Relaxed point defects in MgO (P63/mmc)

Each is one defect in a periodic cell, named by the atoms that it adds and removes. Nearby atoms may have rearranged, and its site needn't be the most stable one. Unless it was free, the lattice is the bulk crystal's, which may come from another functional.

One interstitial Cu atom (CuMg36O36, charge +3, atomic moments summing to 1.9 μB), relaxed in r2SCAN:
73
Lattice="5.2265 -3.0175 -8.3713 0 6.035 -8.3713 5.2265 3.0175 8.3713" pbc="T T T"
Mg 5.24 1.039 -13.525
Mg 3.519 4.02 -13.525
Mg 6.962 4.021 -13.527
O 5.24 0.97 -11.455
O 3.459 4.054 -11.455
O 7.019 4.053 -11.457
O 5.239 -1.18 -9.365
Mg 5.24 1.052 -9.406
O 3.491 2.016 -9.411
O 6.989 2.017 -9.41
Mg 3.532 4.013 -9.405
Mg 6.951 4.014 -9.406
O 5.241 5.047 -9.41
O 1.596 5.129 -9.364
O 8.875 5.125 -9.369
O 5.24 1.048 -7.34
Mg 3.501 2.022 -7.321
Mg 6.981 2.021 -7.321
O 3.527 4.016 -7.34
O 6.952 4.015 -7.339
Mg 5.24 5.036 -7.32
Mg 5.24 -0.84 -7.186
Mg 1.892 4.959 -7.187
Mg 8.588 4.958 -7.185
Mg 1.779 1.029 -5.269
Mg 8.703 1.027 -5.27
Mg 5.239 7.025 -5.27
O 5.24 -0.988 -5.196
Mg 5.241 1.051 -5.194
O 3.507 2.026 -5.241
O 6.974 2.025 -5.241
Mg 3.529 4.015 -5.194
Mg 6.95 4.014 -5.194
O 1.763 5.034 -5.197
O 5.24 5.029 -5.241
O 8.716 5.034 -5.195
O 1.763 1.019 -3.176
O 8.716 1.019 -3.174
Mg 3.53 2.039 -3.177
Mg 6.951 2.038 -3.177
Mg 5.24 5.001 -3.177
O 5.24 7.04 -3.175
Mg 5.24 -0.971 -3.101
O 5.24 1.024 -3.13
O 3.506 4.027 -3.13
O 6.974 4.027 -3.13
Mg 1.778 5.025 -3.101
Mg 8.703 5.024 -3.102
Mg 1.891 1.093 -1.187
Mg 8.585 1.092 -1.184
Mg 5.237 6.891 -1.184
Mg 5.239 1.016 -1.051
Mg 3.499 4.031 -1.051
Mg 6.981 4.031 -1.051
O 3.526 2.037 -1.033
O 6.951 2.038 -1.031
O 5.24 5.003 -1.032
Cu 0.011 0.007 0.001
O 1.602 0.926 0.997
O 8.881 0.923 0.993
O 5.239 1.007 1.039
Mg 3.527 2.038 1.035
Mg 6.947 2.041 1.034
O 3.491 4.036 1.039
O 6.991 4.038 1.039
Mg 5.24 4.999 1.035
O 5.239 7.228 0.994
O 3.46 1.999 3.086
O 7.021 1.998 3.084
O 5.24 5.083 3.085
Mg 3.517 2.032 5.156
Mg 6.96 2.032 5.155
Mg 5.239 5.014 5.154

One interstitial Cu atom (CuMg36O36, charge -1), loosely relaxed in r2SCAN:
73
Lattice="5.2265 -3.0175 -8.3713 0 6.035 -8.3713 5.2265 3.0175 8.3713" pbc="T T T"
Mg 5.228 0.994 -13.628
Mg 3.479 4.03 -13.626
Mg 6.984 4.029 -13.628
O 5.232 1.037 -11.548
O 3.513 4.007 -11.548
O 6.945 4.009 -11.549
O 5.224 -0.859 -9.449
Mg 5.227 1.071 -9.436
O 3.48 2.011 -9.429
O 6.974 2.009 -9.431
Mg 3.539 3.994 -9.436
Mg 6.915 3.991 -9.437
O 1.864 4.96 -9.448
O 5.227 5.035 -9.43
O 8.582 4.961 -9.449
Mg 5.228 -0.915 -7.304
O 5.232 1.066 -7.316
Mg 3.481 2.008 -7.321
Mg 6.978 2.008 -7.321
O 3.538 3.994 -7.317
O 6.919 3.992 -7.317
Mg 1.823 4.986 -7.304
Mg 5.228 5.036 -7.322
Mg 8.634 4.983 -7.305
O 1.769 5.014 -5.251
O 5.232 -0.975 -5.25
Mg 1.746 1.006 -5.206
Mg 5.228 1.024 -5.232
Mg 8.711 1.008 -5.205
O 3.485 2.013 -5.227
O 6.97 2.012 -5.226
Mg 3.503 4.015 -5.233
Mg 6.955 4.014 -5.233
O 5.228 5.031 -5.227
O 8.686 5.014 -5.25
Mg 5.228 7.04 -5.206
Mg 5.228 -1.004 -3.17
O 5.231 1.005 -3.151
O 3.485 4.023 -3.151
O 6.972 4.024 -3.151
Mg 1.747 5.03 -3.171
Mg 8.712 5.027 -3.169
O 1.772 1.024 -3.126
O 8.686 1.021 -3.126
Mg 3.505 2.022 -3.147
Mg 6.954 2.023 -3.145
Mg 5.228 5.009 -3.146
O 5.228 7.009 -3.125
Mg 5.228 0.999 -1.054
Mg 1.829 1.055 -1.072
Mg 8.629 1.055 -1.073
O 3.539 2.046 -1.06
O 6.916 2.043 -1.059
Mg 3.481 4.028 -1.056
Mg 6.977 4.027 -1.054
O 5.227 4.968 -1.06
Mg 5.228 6.944 -1.071
O 5.231 1 1.054
O 1.874 1.079 1.074
O 8.594 1.075 1.073
Mg 3.544 2.043 1.062
Mg 6.919 2.043 1.061
O 3.483 4.025 1.055
O 6.976 4.026 1.054
Mg 5.228 4.965 1.062
O 5.233 6.895 1.074
O 3.513 2.029 3.174
O 6.944 2.026 3.172
O 5.228 4.999 3.173
Mg 3.477 2.006 5.253
Mg 6.979 2.008 5.252
Mg 5.227 5.041 5.253
Cu 5.229 3.018 8.354

One interstitial Cu atom (CuMg36O36, atomic moments summing to 0.5 μB), relaxed in r2SCAN:
73
Lattice="5.2265 -3.0175 -8.3713 0 6.035 -8.3713 5.2265 3.0175 8.3713" pbc="T T T"
Mg 5.219 0.992 -13.598
Mg 3.472 4.017 -13.598
Mg 6.965 4.019 -13.598
O 5.218 0.996 -11.513
O 3.476 4.015 -11.513
O 6.962 4.015 -11.513
O 5.216 -1.001 -9.417
Mg 5.218 1.022 -9.427
O 3.47 2.001 -9.422
O 6.964 2.003 -9.421
Mg 3.494 4.003 -9.427
Mg 6.938 4.005 -9.427
O 1.74 5.019 -9.415
O 5.215 5.027 -9.422
O 8.691 5.015 -9.416
Mg 5.22 -0.938 -7.274
O 5.218 1.025 -7.329
Mg 3.474 2.005 -7.326
Mg 6.959 2.003 -7.324
O 3.499 4.004 -7.329
O 6.938 4 -7.329
Mg 1.797 4.985 -7.274
Mg 5.218 5.022 -7.326
Mg 8.637 4.983 -7.273
O 5.218 -1.002 -5.234
Mg 1.743 1.004 -5.231
Mg 5.217 1.011 -5.229
Mg 8.692 1.003 -5.23
O 3.482 2.009 -5.236
O 6.952 2.008 -5.236
Mg 3.485 4.009 -5.23
Mg 6.948 4.01 -5.229
O 1.741 5.018 -5.233
O 5.215 5.013 -5.236
O 8.692 5.014 -5.234
Mg 5.219 7.022 -5.23
O 5.218 0.996 -3.15
Mg 3.504 2.021 -3.166
Mg 6.931 2.02 -3.166
O 3.475 4.017 -3.15
Mg 5.218 4.989 -3.166
Mg 5.218 -1.01 -3.143
O 1.762 1.013 -3.139
O 8.676 1.013 -3.139
O 6.961 4.014 -3.15
Mg 1.735 5.019 -3.143
Mg 8.698 5.019 -3.143
O 5.218 7.002 -3.138
Mg 5.219 0.994 -1.051
Mg 1.862 1.071 -1.106
Mg 8.573 1.072 -1.109
O 3.53 2.036 -1.053
O 6.905 2.036 -1.053
Mg 3.472 4.017 -1.051
Mg 6.962 4.019 -1.051
O 5.215 4.96 -1.053
Mg 5.22 6.886 -1.106
O 1.766 1.015 1.039
O 8.68 1.012 1.036
O 5.218 6.998 1.039
O 5.219 0.991 1.051
Mg 3.506 2.022 1.062
Mg 6.933 2.019 1.062
O 3.47 4.021 1.051
O 6.967 4.017 1.05
Mg 5.22 4.988 1.061
O 3.484 2.009 3.149
O 6.952 2.009 3.148
O 5.216 5.011 3.148
Mg 3.48 2.007 5.227
Mg 6.956 2.006 5.226
Mg 5.219 5.016 5.226
Cu 5.213 3.013 8.165

One interstitial Cu atom (CuMg36O36, charge +2, atomic moments summing to 1 μB), loosely relaxed in r2SCAN:
73
Lattice="5.2265 -3.0175 -8.3713 0 6.035 -8.3713 5.2265 3.0175 8.3713" pbc="T T T"
Mg 5.214 1.005 -13.563
Mg 3.511 3.995 -13.56
Mg 6.946 4.015 -13.563
O 5.208 0.985 -11.494
O 3.429 4.045 -11.475
O 6.972 4.034 -11.491
O 5.222 -1.059 -9.41
Mg 5.209 1.03 -9.428
O 3.46 2.019 -9.421
O 6.965 2.005 -9.424
Mg 3.469 4.021 -9.415
Mg 6.933 4.012 -9.426
O 5.201 5.028 -9.42
O 1.54 5.132 -9.354
O 8.767 5.052 -9.401
Cu 10.442 6.029 -8.383
O 5.215 1.053 -7.336
Mg 3.471 2.014 -7.33
Mg 6.961 2.005 -7.332
O 3.483 4.013 -7.344
O 6.918 3.995 -7.338
Mg 5.21 5.02 -7.33
Mg 5.263 -0.851 -7.238
Mg 8.596 4.899 -7.232
Mg 1.825 4.959 -7.2
Mg 1.75 0.998 -5.259
Mg 8.7 0.997 -5.254
Mg 5.226 7.017 -5.26
O 5.215 -0.985 -5.222
Mg 5.216 1.045 -5.208
O 3.475 2.013 -5.243
O 6.965 2.003 -5.243
Mg 3.494 4.004 -5.206
Mg 6.921 3.996 -5.208
O 1.74 5.019 -5.211
O 5.209 5.016 -5.243
O 8.679 5.009 -5.221
O 1.757 1.008 -3.161
O 8.696 1.002 -3.171
Mg 3.512 2.024 -3.175
Mg 6.94 2.014 -3.178
Mg 5.219 4.975 -3.175
O 5.219 7.004 -3.159
Mg 5.211 -0.996 -3.121
O 5.224 1.005 -3.139
O 3.471 4.017 -3.139
O 6.959 4.005 -3.14
Mg 1.736 5.021 -3.126
Mg 8.684 5.021 -3.122
Mg 8.605 1.063 -1.185
Mg 5.226 0.998 -1.052
Mg 1.844 1.122 -1.149
Mg 3.474 4.015 -1.05
Mg 6.965 4.007 -1.053
Mg 5.174 6.868 -1.143
O 3.52 2.026 -1.044
O 6.95 2.009 -1.04
O 5.22 4.964 -1.046
O 8.894 0.89 0.968
O 1.672 0.968 1.019
O 5.235 0.991 1.038
Mg 3.505 2.009 1.046
Mg 6.967 1.998 1.033
O 3.47 4.015 1.043
O 6.977 4 1.039
Mg 5.228 4.987 1.048
O 5.214 7.075 1.027
O 3.463 1.984 3.111
O 7.009 1.975 3.094
O 5.226 5.035 3.114
Mg 3.489 2.005 5.182
Mg 6.924 2.022 5.18
Mg 5.224 5.015 5.182

One interstitial Cu atom (CuMg78O78, charge +1), relaxed in r2SCAN:
157
Lattice="3.4843 0 12.557 8.7108 9.0525 4.1857 -8.7108 9.0525 -4.1857" pbc="T T T"
O -6.972 10.063 -3.162
Mg -6.886 8.004 -3.077
O -5.23 11.061 -1.053
Mg -3.497 4.048 -1.047
Mg -5.204 7.031 -1.024
O -6.956 8.047 -1.047
O -3.483 8.046 -1.042
Mg -6.969 10.065 -1.033
Mg -3.483 10.053 -1.043
O -3.482 14.078 -1.044
O 1.744 7.045 1.048
Mg 0 8.046 1.047
O -3.489 10.061 1.049
O -0.003 10.055 1.046
Mg -5.229 11.061 1.049
Mg -1.741 11.059 1.046
Mg 1.735 11.056 1.044
O -1.748 13.073 1.046
O 1.748 13.068 1.045
O 0.003 16.095 1.024
Mg -0.001 2.112 1.109
O -0.002 4.065 1.05
Mg -1.753 5.049 1.051
Mg 1.751 5.044 1.051
O -5.223 7.039 1.054
O -1.747 7.05 1.051
Mg -3.483 8.052 1.052
Mg 0.002 14.048 1.052
O -0.003 2.03 3.137
Mg 3.482 4.025 3.143
O -1.747 5.042 3.144
O 1.747 5.035 3.143
Mg 1.739 7.045 3.141
Mg 5.207 7.029 3.14
Mg -1.748 7.05 3.142
O -0.005 8.043 3.142
O 3.485 8.049 3.141
Mg -3.477 10.068 3.134
Mg 0.003 10.052 3.133
Mg 3.454 10.056 3.137
O -1.734 11.071 3.136
O 1.732 11.066 3.138
O 5.16 11.101 3.133
Mg -1.744 13.083 3.136
Mg 1.742 13.073 3.14
O 0.002 14.09 3.129
O 3.476 14.086 3.142
Mg -0.001 4.06 3.162
O -3.495 8.056 3.15
Mg 0.004 16.094 3.152
O 1.734 1.008 5.23
Mg -0.007 2.023 5.236
O -0.003 4.035 5.235
O 3.479 4.012 5.234
Mg -1.751 5.035 5.234
Mg 1.747 5.031 5.237
Mg 5.216 5.011 5.236
O 1.734 7.038 5.234
O 5.192 7.018 5.235
O -1.757 7.051 5.246
Mg -0.002 8.047 5.231
Mg 3.465 8.045 5.236
Mg -3.491 8.054 5.22
O -3.459 10.078 5.239
O 0.009 10.054 5.229
O 3.482 10.052 5.231
O 6.973 10.053 5.208
Mg -1.698 11.092 5.203
Mg 1.744 11.063 5.23
Mg 5.199 11.077 5.239
O -1.733 13.092 5.228
O 1.738 13.074 5.23
O 5.228 13.08 5.233
Mg 0.008 14.092 5.23
Mg 3.479 14.076 5.237
O 0.008 16.104 5.228
Mg 1.75 17.101 5.24
Mg 6.885 7.993 5.294
Mg 1.729 1.013 7.319
O 3.48 2.001 7.334
Mg -0.001 4.035 7.32
Mg 3.479 4.016 7.328
O -1.752 5.031 7.324
O 1.746 5.028 7.328
O 5.218 5.019 7.33
Mg -1.727 7.035 7.324
Mg 1.74 7.039 7.327
Mg 5.199 7.023 7.348
O -0.002 8.049 7.326
O 3.479 8.045 7.327
O 6.957 8.035 7.321
O -3.505 8.062 7.34
Mg -3.345 10.144 7.259
Mg 0.03 10.057 7.322
Mg 3.485 10.054 7.327
Mg 6.969 10.055 7.337
O -1.675 11.107 7.32
O 1.753 11.064 7.323
O 5.234 11.056 7.314
Mg -1.724 13.107 7.324
Mg 1.736 13.07 7.32
Mg 5.234 13.072 7.322
O 0.011 14.099 7.326
O 3.485 14.068 7.322
Mg 3.486 16.08 7.321
O 1.753 17.107 7.333
Cu -5.231 9.055 8.19
Mg 3.482 2.007 9.406
O -0.003 4.033 9.414
O 3.483 4.011 9.433
Mg 1.741 5.03 9.418
Mg 5.227 5.024 9.421
O -1.712 7.027 9.419
O 1.746 7.037 9.42
O 5.222 7.035 9.421
Mg 0.017 8.046 9.421
Mg 3.481 8.047 9.424
Mg 6.965 8.037 9.424
O 6.974 10.048 9.41
O 0.003 10.052 9.418
O 3.488 10.055 9.416
Mg -1.712 11.083 9.425
Mg 1.746 11.054 9.417
Mg 5.229 11.052 9.416
O 1.733 13.063 9.415
O 5.234 13.06 9.412
Mg 3.483 14.028 9.389
Mg 0.006 14.086 9.419
O 3.485 16.061 9.424
Mg 3.487 15.931 11.444
O 3.481 1.992 11.525
Mg 3.481 4.047 11.512
O 1.736 5.03 11.513
O 5.23 5.026 11.513
Mg 1.744 7.044 11.513
Mg 5.227 7.042 11.513
Mg 8.719 7.048 11.512
O 3.486 8.042 11.512
O 6.975 8.039 11.511
Mg 6.962 10.047 11.505
Mg 3.483 10.051 11.511
O 5.228 11.047 11.507
O 1.739 11.051 11.511
O 8.698 11.071 11.504
Mg 1.727 13.047 11.509
Mg 5.241 13.043 11.507
O 3.486 14.003 11.504
O 6.971 4.034 13.605
O 8.723 7.05 13.618
Mg 6.968 8.046 13.603
Mg 10.46 8.049 13.591
O 6.959 10.052 13.599
O 10.424 10.073 13.608
Mg 8.666 11.089 13.573
Mg 6.968 14.075 13.604
Mg 10.312 10.139 15.628
O 10.473 8.055 15.711
